Relaxed structures from a DFT study of these cases:
- B in place of one Si atom in the top plane of the Ru/Si-terminated CsCl-type RuSi(110) surface
- B in place of one Si atom 2.1 Å below the Ru/Si-terminated CsCl-type RuSi(110) surface
- B in place of one Si atom 4.2 Å below the Ru/Si-terminated CsCl-type RuSi(110) surface

They can include metastable forms, forms that only their symmetry keeps from distorting, and reference structures, such as a clean host or a free molecule. Many lattices were held, and may come from another functional. Learned potentials proposed many of the starting structures, and made any amorphous part.

A slab (1 B, 36 Ru and 35 Si atoms), relaxed in rev-vdW-DF2 with the first 24 atoms held:
72
Lattice="8.7915 0 0 -2.9305 8.2887 0 0 0 23.9" pbc="T T F"
Ru 4.396 0 5.5
Si 1.954 0.691 5.5
Ru -0.488 1.381 5.5
Si 5.861 2.072 5.5
Ru 3.419 2.763 5.5
Si 0.977 3.454 5.5
Ru -1.465 4.144 5.5
Si 4.884 4.835 5.5
Ru 2.442 5.526 5.5
Si 0 6.216 5.5
Ru -2.442 6.907 5.5
Si 3.907 7.598 5.5
Si 0 0 7.572
Ru 6.349 0.691 7.572
Si 3.907 1.381 7.572
Ru 1.465 2.072 7.572
Si -0.977 2.763 7.572
Ru 5.373 3.454 7.572
Si 2.93 4.144 7.572
Ru 0.488 4.835 7.572
Si -1.954 5.526 7.572
Ru 4.396 6.216 7.572
Si 1.954 6.907 7.572
Ru -0.489 7.598 7.572
Si 1.956 0.692 9.644
Ru -0.488 1.38 9.62
Si 5.857 2.069 9.644
Ru 3.428 2.765 9.628
Si 0.98 3.452 9.644
Ru 7.32 4.143 9.634
Si 4.884 4.832 9.647
Ru 2.447 5.524 9.635
Si 0.002 6.215 9.647
Ru -2.435 6.908 9.634
Si 3.907 7.598 9.644
Ru 1.455 8.281 9.627
Si 0 0.004 11.717
Ru 6.339 0.687 11.675
Si 3.909 1.384 11.729
Ru 1.474 2.074 11.677
Si 7.807 2.78 11.695
Ru 5.362 3.45 11.722
Si 2.924 4.14 11.731
Ru 0.483 4.834 11.702
Si -1.955 5.534 11.729
Ru 4.413 6.216 11.705
Si 1.958 6.91 11.727
Ru -0.482 7.596 11.72
Ru 4.43 0.017 13.749
Ru 8.295 1.395 13.663
Ru -1.476 4.173 13.741
Ru 2.445 5.527 13.72
Si 1.962 0.668 13.828
Si 5.874 2.059 13.838
Ru 3.376 2.749 13.757
Si 0.973 3.426 13.847
Si 4.88 4.822 13.848
Si 0.015 6.207 13.842
Ru -2.451 6.962 13.781
Si 3.918 7.577 13.816
B 8.719 0.108 15.481
Ru 6.521 0.688 15.739
Ru 1.313 1.941 15.747
Ru 5.34 3.402 15.769
Ru 0.529 4.811 15.77
Ru 4.41 6.214 15.756
Ru -0.446 7.584 15.757
Si 3.908 1.355 15.937
Si 7.79 2.825 15.947
Si 2.933 4.141 15.926
Si -1.949 5.511 15.919
Si 1.964 6.941 15.948

A slab (1 B, 36 Ru and 35 Si atoms), relaxed in rev-vdW-DF2 with the first 24 atoms held:
72
Lattice="8.7915 0 0 -2.9305 8.2887 0 0 0 23.9" pbc="T T F"
Ru 4.396 0 5.5
Si 1.954 0.691 5.5
Ru -0.488 1.381 5.5
Si 5.861 2.072 5.5
Ru 3.419 2.763 5.5
Si 0.977 3.454 5.5
Ru -1.465 4.144 5.5
Si 4.884 4.835 5.5
Ru 2.442 5.526 5.5
Si 0 6.216 5.5
Ru -2.442 6.907 5.5
Si 3.907 7.598 5.5
Si 0 0 7.572
Ru 6.349 0.691 7.572
Si 3.907 1.381 7.572
Ru 1.465 2.072 7.572
Si -0.977 2.763 7.572
Ru 5.373 3.454 7.572
Si 2.93 4.144 7.572
Ru 0.488 4.835 7.572
Si -1.954 5.526 7.572
Ru 4.396 6.216 7.572
Si 1.954 6.907 7.572
Ru -0.489 7.598 7.572
Ru 4.397 0.001 9.632
Si 1.954 0.689 9.644
Ru -0.488 1.381 9.631
Si 5.862 2.071 9.648
Ru 3.416 2.761 9.633
Si 0.977 3.455 9.642
Ru -1.465 4.144 9.629
Si 4.884 4.836 9.647
Ru 2.442 5.525 9.63
Si 0.002 6.215 9.642
Ru -2.44 6.908 9.627
Si 3.908 7.597 9.648
Ru 6.351 0.693 11.707
Si 3.915 1.386 11.726
Ru 1.459 2.068 11.706
Si -0.975 2.766 11.719
Ru 5.375 3.454 11.701
Si 2.936 4.143 11.727
Ru 0.49 4.833 11.7
Si -1.949 5.522 11.717
Ru 4.399 6.217 11.696
Si 1.956 6.908 11.726
Ru -0.491 7.594 11.697
Si 5.856 8.284 11.724
Ru 3.423 2.767 13.737
Ru 7.326 4.138 13.734
Ru 2.447 5.527 13.722
Ru 6.333 6.914 13.741
Ru 1.454 8.28 13.731
Si 1.984 0.702 13.79
Ru 8.297 1.357 13.762
Si 5.853 2.069 13.845
Si 0.981 3.457 13.835
Si 4.884 4.84 13.848
Si 0.002 6.209 13.829
Si 3.904 7.599 13.857
B 0.392 0.139 15.405
Ru 1.444 2.047 15.744
Ru -0.543 7.587 15.741
Ru 6.309 0.688 15.762
Ru 5.372 3.453 15.779
Ru 0.515 4.843 15.765
Ru 4.398 6.224 15.763
Si 7.804 2.755 15.923
Si 2.955 4.2 15.933
Si 6.828 5.504 15.926
Si 1.946 6.908 15.941
Si 3.922 1.347 15.958

A slab (1 B, 36 Ru and 35 Si atoms), relaxed in rev-vdW-DF2 with the first 24 atoms held:
72
Lattice="8.7915 0 0 -2.9305 8.2887 0 0 0 23.9" pbc="T T F"
Ru 4.396 0 5.5
Si 1.954 0.691 5.5
Ru -0.488 1.381 5.5
Si 5.861 2.072 5.5
Ru 3.419 2.763 5.5
Si 0.977 3.454 5.5
Ru -1.465 4.144 5.5
Si 4.884 4.835 5.5
Ru 2.442 5.526 5.5
Si 0 6.216 5.5
Ru -2.442 6.907 5.5
Si 3.907 7.598 5.5
Si 0 0 7.572
Ru 6.349 0.691 7.572
Si 3.907 1.381 7.572
Ru 1.465 2.072 7.572
Si -0.977 2.763 7.572
Ru 5.373 3.454 7.572
Si 2.93 4.144 7.572
Ru 0.488 4.835 7.572
Si -1.954 5.526 7.572
Ru 4.396 6.216 7.572
Si 1.954 6.907 7.572
Ru -0.489 7.598 7.572
Ru 4.403 0.006 9.622
Si 1.957 0.693 9.646
Ru 8.298 1.378 9.615
Si 5.855 2.071 9.649
Ru 3.424 2.764 9.615
Ru -1.464 4.146 9.617
Si 4.883 4.834 9.646
Ru 2.442 5.527 9.631
Ru 6.338 6.907 9.619
Si 3.907 7.6 9.65
Si 0.981 3.44 9.662
Si -0.007 6.229 9.662
Si 0.042 0.02 11.728
Ru 6.356 0.696 11.689
Ru 1.464 2.094 11.659
Si -0.973 2.758 11.719
Ru 5.37 3.45 11.673
Si 2.932 4.145 11.713
Ru 0.475 4.831 11.688
Si 6.834 5.529 11.72
Ru 4.401 6.223 11.706
Si 1.95 6.911 11.714
Ru -0.48 7.581 11.658
Si 3.853 1.361 11.771
Ru -0.474 1.382 13.717
Ru 3.441 2.792 13.73
Ru 7.304 4.14 13.718
Ru 2.416 5.518 13.71
Ru -2.431 6.92 13.719
Ru 1.497 8.279 13.731
Si 5.856 2.073 13.836
Si 0.999 3.421 13.793
Si 4.859 4.805 13.824
Si -0.007 6.259 13.793
Si 3.87 7.607 13.819
B 1.401 0.491 14.353
Ru 1.449 2.045 15.741
Ru 0.475 4.831 15.732
Ru 4.377 6.216 15.742
Ru -0.52 7.605 15.746
Ru 6.358 0.693 15.778
Si 3.889 1.373 15.844
Ru 5.377 3.454 15.786
Si 7.808 2.77 15.925
Si 2.923 4.132 15.896
Si 6.827 5.519 15.912
Si 1.943 6.916 15.895
Si 5.815 8.259 16.062

A slab (1 B, 36 Ru and 35 Si atoms), relaxed in rev-vdW-DF2 with the first 24 atoms held:
72
Lattice="8.7915 0 0 -2.9305 8.2887 0 0 0 23.9" pbc="T T F"
Ru 4.396 0 5.5
Si 1.954 0.691 5.5
Ru -0.488 1.381 5.5
Si 5.861 2.072 5.5
Ru 3.419 2.763 5.5
Si 0.977 3.454 5.5
Ru -1.465 4.144 5.5
Si 4.884 4.835 5.5
Ru 2.442 5.526 5.5
Si 0 6.216 5.5
Ru -2.442 6.907 5.5
Si 3.907 7.598 5.5
Si 0 0 7.572
Ru 6.349 0.691 7.572
Si 3.907 1.381 7.572
Ru 1.465 2.072 7.572
Si -0.977 2.763 7.572
Ru 5.373 3.454 7.572
Si 2.93 4.144 7.572
Ru 0.488 4.835 7.572
Si -1.954 5.526 7.572
Ru 4.396 6.216 7.572
Si 1.954 6.907 7.572
Ru -0.489 7.598 7.572
Ru 4.395 0 9.614
Si 1.956 0.682 9.644
Ru 8.282 1.37 9.628
Si 5.856 2.064 9.645
Ru 3.428 2.764 9.613
Ru -1.453 4.147 9.62
Si 4.893 4.83 9.645
Ru 2.456 5.528 9.641
Ru 6.34 6.907 9.623
Si 0.982 3.444 9.654
Si -0.005 6.228 9.667
Si 3.909 7.595 9.652
Ru 1.453 2.102 11.638
Si 0.038 0.023 11.745
Ru 6.305 0.656 11.703
Si 3.865 1.371 11.738
Si 7.81 2.766 11.71
Ru 5.392 3.442 11.667
Si 2.94 4.149 11.711
Ru 0.494 4.84 11.695
Si -1.949 5.54 11.729
Ru 4.435 6.219 11.727
Si 1.937 6.917 11.733
Ru -0.494 7.604 11.673
Ru 8.239 1.414 13.691
Ru 3.441 2.816 13.691
Ru -1.481 4.192 13.714
Ru 2.436 5.573 13.719
Ru 4.262 0.027 13.759
Si 5.867 2.011 13.814
Si 1.016 3.343 13.773
Si 4.902 4.773 13.817
Si 0.024 6.154 13.837
Ru -2.358 7.013 13.763
Si 3.945 7.552 13.819
B 2.085 0.33 14.142
Ru 1.534 1.854 15.627
Ru 6.345 0.575 15.747
Ru 0.557 4.656 15.733
Ru 4.453 6.12 15.74
Ru 5.431 3.354 15.758
Ru -0.435 7.45 15.825
Si 3.935 1.321 15.921
Si -0.918 2.615 15.913
Si 2.98 4.002 15.909
Si -1.902 5.418 15.922
Si 1.993 6.781 15.926
Si 5.864 8.214 15.924

A slab (1 B, 36 Ru and 35 Si atoms), relaxed in rev-vdW-DF2 with the first 24 atoms held:
72
Lattice="8.7915 0 0 -2.9305 8.2887 0 0 0 23.9" pbc="T T F"
Ru 4.396 0 5.5
Si 1.954 0.691 5.5
Ru -0.488 1.381 5.5
Si 5.861 2.072 5.5
Ru 3.419 2.763 5.5
Si 0.977 3.454 5.5
Ru -1.465 4.144 5.5
Si 4.884 4.835 5.5
Ru 2.442 5.526 5.5
Si 0 6.216 5.5
Ru -2.442 6.907 5.5
Si 3.907 7.598 5.5
Si 0 0 7.572
Ru 6.349 0.691 7.572
Si 3.907 1.381 7.572
Ru 1.465 2.072 7.572
Si -0.977 2.763 7.572
Ru 5.373 3.454 7.572
Si 2.93 4.144 7.572
Ru 0.488 4.835 7.572
Si -1.954 5.526 7.572
Ru 4.396 6.216 7.572
Si 1.954 6.907 7.572
Ru -0.489 7.598 7.572
Ru 4.389 0 9.624
Si 1.954 0.692 9.641
Ru -0.489 1.385 9.629
Si 5.854 2.078 9.637
Ru 3.429 2.748 9.595
Si 1.019 3.47 9.644
Ru -1.465 4.152 9.615
Ru 2.438 5.549 9.591
Si 0.006 6.212 9.639
Ru -2.437 6.907 9.609
Si 3.909 7.59 9.635
Si 4.829 4.809 9.692
Ru 6.334 0.681 11.682
Si 3.904 1.411 11.68
Ru 1.474 2.084 11.667
Si 7.778 2.763 11.705
Ru 5.409 3.441 11.696
Ru 0.494 4.828 11.664
Si 6.826 5.518 11.711
Ru 4.418 6.24 11.684
Si 1.977 6.868 11.685
Ru -0.497 7.595 11.688
Si 5.839 8.247 11.709
B 2.407 3.936 12.215
Ru -0.48 1.361 13.689
Ru 3.415 2.741 13.682
Ru -1.444 4.137 13.734
Ru 2.445 5.473 13.667
Ru 6.355 6.882 13.736
Ru 1.464 8.254 13.709
Si 1.953 0.67 13.818
Si 5.856 2.06 13.796
Si 4.862 4.818 13.764
Si 0 6.209 13.824
Si 3.899 7.578 13.797
Si 0.927 3.423 13.867
Ru 6.363 0.692 15.73
Ru 5.345 3.438 15.722
Ru 4.353 6.195 15.725
Ru 1.454 2.05 15.755
Ru 0.502 4.839 15.766
Ru -0.495 7.589 15.763
Si 3.907 1.354 15.93
Si 7.803 2.769 15.932
Si 2.923 4.12 15.926
Si 6.822 5.513 15.905
Si 1.94 6.936 15.933
Si 5.848 8.262 15.914
